Relaxed point defects in PdZnSe2 (P42/mmc)

Each is one defect in a periodic cell, named by the atoms that it adds and removes. Nearby atoms may have rearranged, and its site needn't be the most stable one. Unless it was free, the lattice is the bulk crystal's, which may come from another functional.

One Se vacancy (Pd16Se31Zn16, net moment 0.7 μB), relaxed in r2SCAN:
63
Lattice="7.712 7.712 0 0 15.4239 0 15.4239 15.4239 12.0773" pbc="T T T"
Pd 3.809 3.862 -0.001
Pd 3.903 7.706 -0.001
Pd 3.903 11.574 -0.001
Pd 3.809 15.418 -0.001
Se 3.856 5.784 1.559
Se 3.938 9.64 1.557
Se 3.856 13.496 1.559
Se 7.712 13.526 1.559
Se 3.774 17.352 1.557
Se 7.712 17.352 1.567
Se 7.712 21.178 1.559
Zn 5.789 13.559 2.98
Zn 9.635 13.559 2.98
Zn 5.76 17.352 2.988
Zn 9.664 17.352 2.988
Zn 5.789 21.144 2.98
Zn 9.635 21.144 2.98
Zn 5.412 9.64 3.403
Zn 10.012 25.064 3.403
Se 5.819 7.618 4.504
Se 5.819 11.661 4.504
Se 9.604 11.661 4.504
Se 5.766 15.442 4.474
Se 9.658 15.442 4.474
Se 5.766 19.262 4.474
Se 9.658 19.262 4.474
Se 9.604 23.042 4.504
Pd 7.712 15.441 6.029
Pd 7.712 19.263 6.029
Pd 11.56 11.577 6.052
Pd 11.576 15.415 6.052
Pd 11.576 19.289 6.052
Pd 15.424 19.3 6.095
Pd 11.56 23.127 6.052
Pd 15.424 30.827 6.095
Se 13.491 15.438 7.648
Se 13.491 19.266 7.648
Se 17.356 19.266 7.648
Se 13.494 23.144 7.596
Se 17.354 23.144 7.596
Se 13.494 26.984 7.596
Se 17.354 26.984 7.596
Se 17.356 30.862 7.648
Zn 13.488 21.22 9.049
Zn 17.36 21.22 9.049
Zn 13.488 28.908 9.049
Zn 17.36 28.908 9.049
Zn 13.559 17.352 9.127
Zn 17.289 17.352 9.127
Zn 13.478 25.064 9.059
Zn 17.37 25.064 9.059
Se 19.28 21.208 10.509
Se 15.424 21.267 10.479
Se 15.424 25.064 10.487
Se 19.294 25.064 10.507
Se 15.424 28.861 10.479
Se 19.28 28.92 10.509
Se 19.266 32.776 10.507
Se 15.424 17.352 10.644
Pd 15.424 19.347 12.033
Pd 15.424 30.781 12.033
Pd 15.424 23.155 12.063
Pd 15.424 26.973 12.063
